Relaxed point defects in Sr3W2O9 (C2/c)

Each is one defect in a periodic cell, named by the atoms that it adds and removes. Nearby atoms may have rearranged, and its site needn't be the most stable one. Unless it was free, the lattice is the bulk crystal's, which may come from another functional.

One interstitial Cd atom (CdO54Sr18W12, charge +2), loosely relaxed in r2SCAN:
85
Lattice="9.6663 0 0.0323 4.8331 8.3768 0.0162 -3.1776 0 13.4064" pbc="T T T"
Cd 14.232 8.209 0.073
Sr 5.691 1.386 0.863
Sr 10.471 4.171 0.882
O 8.236 2.728 1.009
O 3.558 5.793 1.154
O 8.182 8.331 1.232
O 3.075 2.771 1.28
O 10.604 6.769 1.315
O 0.887 1.071 1.405
O 5.816 3.945 1.383
O 8.186 5.394 1.399
O 7.851 0.095 1.526
Sr 6.078 6.506 1.556
W 2.546 1.293 2.177
W 7.466 3.872 2.172
W 12.139 6.837 2.247
O 4.356 1.314 3.184
O 6.819 2.396 3.316
O 9.175 3.875 3.291
O 11.569 5.194 3.26
Sr 4.173 4.087 3.426
O 4.295 6.879 3.399
Sr 9.039 1.204 3.542
Sr 8.982 6.863 3.452
O 6.779 8.057 3.473
O 1.809 2.372 3.628
O 6.633 5.212 3.588
O 11.364 7.893 3.701
W 5.733 1.271 4.656
W 10.606 4.048 4.688
W 5.77 6.872 4.776
O 5.087 2.776 5.393
O 9.91 5.545 5.404
O 4.701 0.072 5.537
O 7.292 1.163 5.594
O 9.684 2.809 5.642
O 2.502 3.996 5.578
O 4.824 5.58 5.642
O 5.09 8.337 5.58
O 7.32 6.688 5.701
Sr 2.441 1.369 5.938
Sr 7.308 4.121 5.87
Sr 12.172 6.926 5.94
Sr 8.895 7.018 7.548
Sr -0.855 1.48 7.587
Sr 4.029 4.253 7.618
O 4.015 1.657 7.836
O 6.284 0.097 7.938
O 6.479 2.85 7.865
O 8.864 4.298 7.899
O 1.638 5.608 7.898
O 4.05 7.226 7.901
O 6.604 8.367 7.996
O 1.516 2.871 8.113
O 6.288 5.66 8.178
W 5.568 1.542 8.75
W 0.729 4.316 8.829
W 5.578 7.152 8.87
O -0.102 0.501 9.844
O 9.382 6.009 9.799
O 4.698 3.215 9.913
Sr 2.299 7.209 9.939
O 4.69 0.37 10.117
Sr 2.371 1.533 10.097
O 7.109 1.627 10.102
Sr 7.215 4.287 10.069
O 2.209 4.617 10.232
O -0.097 3.235 10.283
O 4.56 6.09 10.252
O 6.987 7.26 10.371
W -0.839 1.526 11.33
W 3.861 4.543 11.341
W 8.741 7.066 11.294
Sr 5.406 2.023 11.978
O 10.476 6.898 11.967
O -1.582 0.052 12.115
O 3.168 3.023 12.125
O 5.546 4.467 12.098
O 0.741 1.49 12.205
O 8.121 5.652 12.22
O 7.904 2.783 12.319
O 3.419 0.084 12.363
Sr 0.837 4.286 12.604
O 3.194 5.694 12.551
Sr 5.62 7.007 12.638

One interstitial Cd atom (CdO54Sr18W12), loosely relaxed in r2SCAN:
85
Lattice="9.6663 0 0.0323 4.8331 8.3768 0.0162 -3.1776 0 13.4064" pbc="T T T"
Sr 10.539 4.18 0.811
Sr 5.619 6.886 0.849
O 3.313 5.515 0.938
O 3.538 0.284 1.108
O 7.989 2.728 1.157
O 0.87 1.218 1.269
O 8.016 5.592 1.267
O 10.613 6.746 1.39
O 13.011 8.176 1.395
Sr 6.04 0.911 1.523
O 5.691 4.238 1.525
O 2.936 2.913 1.63
W 2.409 1.27 2.204
W 7.368 4.148 2.159
W 12.28 6.648 2.174
O 9.249 4.021 3.122
O 4.326 6.625 3.242
O 6.676 7.946 3.209
O 4.226 1.254 3.439
Sr 8.923 1.291 3.418
O 6.687 2.515 3.442
O 11.643 5.222 3.351
Sr 8.981 6.885 3.418
Sr 4.192 4 3.54
O 11.443 8.026 3.579
O 1.613 2.27 3.74
O 6.804 5.243 3.711
W 10.516 4.008 4.649
W 5.79 6.853 4.644
W 5.747 1.284 4.756
O 9.847 5.544 5.348
O 5.006 8.328 5.346
O 2.431 3.957 5.549
O 7.312 1.092 5.649
O 5.063 2.736 5.591
O 9.435 2.879 5.563
O 4.877 5.559 5.57
O 7.304 6.918 5.649
O 9.682 8.348 5.668
Sr 12.109 6.871 5.803
Sr 2.515 1.314 5.89
Sr 7.259 4.209 5.965
Sr -0.786 1.387 7.465
Sr 3.962 4.261 7.55
Sr 8.876 7.067 7.664
O 1.456 2.867 7.847
O 8.843 4.462 7.824
O 1.625 5.627 7.789
O 4.02 6.979 7.785
O 1.587 0.035 7.869
O 4.056 1.614 7.88
O 6.673 2.734 7.924
O 6.349 5.642 8.103
O 6.324 0.059 8.157
W 0.74 4.302 8.684
W 5.616 1.578 8.836
W 5.518 7.095 8.8
O -0.396 0.308 9.668
O 4.807 3.299 9.743
Sr 2.313 1.607 9.892
O 9.542 5.953 9.898
O -0.149 3.077 10.003
O 2.286 4.372 10.009
Sr 2.372 7.051 10.027
Sr 7.232 4.305 10.065
O 4.541 0.428 10.171
O 7.038 7.369 10.189
O 4.721 6.009 10.263
O 6.918 1.667 10.364
W -0.917 1.413 11.234
W 4.051 4.286 11.293
W 8.686 7.319 11.309
O 0.792 1.149 11.788
O 3.426 2.73 11.936
Sr 0.578 4.772 11.916
O 7.993 5.782 12.093
O 10.374 7.231 12.08
O -1.604 0.027 12.171
O 5.63 4.286 12.179
O 3.043 5.458 12.295
O 8.376 2.859 12.365
O 3.187 0.07 12.519
Sr 5.601 1.384 12.637
Sr 5.683 7.073 12.621
Cd 1.333 2.619 13.417

One interstitial Cd atom (CdO54Sr18W12, charge +1, atomic moments summing to 0.9 μB), loosely relaxed in r2SCAN:
85
Lattice="9.6663 0 0.0323 4.8331 8.3768 0.0162 -3.1776 0 13.4064" pbc="T T T"
Cd 4.496 2.602 0.018
Sr 10.53 4.161 0.84
Sr 5.618 6.925 0.85
O 3.353 5.508 0.943
O 3.565 0.255 1.107
O 8.085 2.708 1.186
O 0.901 1.213 1.254
O 7.942 5.563 1.257
O 5.682 3.994 1.421
O 10.62 6.731 1.372
O 13.008 8.173 1.391
Sr 6.055 0.914 1.524
O 2.996 2.9 1.561
W 7.355 4.097 2.146
W 2.435 1.255 2.195
W 12.278 6.643 2.162
O 9.198 4.047 3.15
O 4.315 6.631 3.248
O 6.685 7.947 3.191
O 11.632 5.201 3.321
O 4.238 1.255 3.422
Sr 8.94 1.285 3.419
O 6.711 2.486 3.44
Sr 8.98 6.869 3.41
Sr 4.19 3.995 3.526
O 6.698 5.19 3.639
O 11.44 8.014 3.566
O 1.641 2.294 3.684
W 10.528 4.021 4.646
W 5.771 6.841 4.634
W 5.75 1.274 4.755
O 5.027 8.325 5.346
O 9.866 5.545 5.358
O 2.438 3.957 5.546
O 5.065 2.731 5.576
O 9.478 2.861 5.557
O 4.868 5.568 5.585
O 7.319 6.855 5.587
O 7.314 1.091 5.657
O 9.678 8.342 5.66
Sr 12.117 6.881 5.819
Sr 2.505 1.323 5.877
Sr 7.262 4.183 5.937
Sr -0.792 1.405 7.487
Sr 3.971 4.254 7.561
Sr 8.859 7.045 7.636
O 8.842 4.45 7.822
O 1.625 5.64 7.799
O 4.018 7.015 7.818
O 1.598 0.03 7.857
O 4.05 1.606 7.876
O 6.613 2.772 7.948
O 1.465 2.88 7.863
O 6.356 5.654 8.092
O 6.326 0.071 8.159
W 0.738 4.315 8.687
W 5.594 1.565 8.842
W 5.536 7.098 8.804
O -0.33 0.341 9.716
O 4.739 3.267 9.809
Sr 2.312 1.607 9.895
O 9.539 5.967 9.91
O -0.141 3.106 10.023
O 2.284 4.398 10.027
Sr 2.385 7.059 10.03
Sr 7.21 4.316 10.073
O 4.564 0.465 10.206
O 7.059 7.383 10.184
O 4.748 5.997 10.268
O 6.959 1.686 10.352
W -0.916 1.454 11.235
W 4.006 4.292 11.316
W 8.685 7.322 11.32
O 0.816 1.24 11.849
Sr 0.584 4.783 11.922
O 3.261 2.808 12.059
O 7.991 5.793 12.104
O 10.373 7.237 12.087
O -1.579 0.06 12.17
O 5.586 4.244 12.195
O 3.065 5.547 12.273
O 8.355 2.891 12.363
O 3.184 0.09 12.518
Sr 5.607 1.392 12.616
Sr 5.67 7.072 12.605
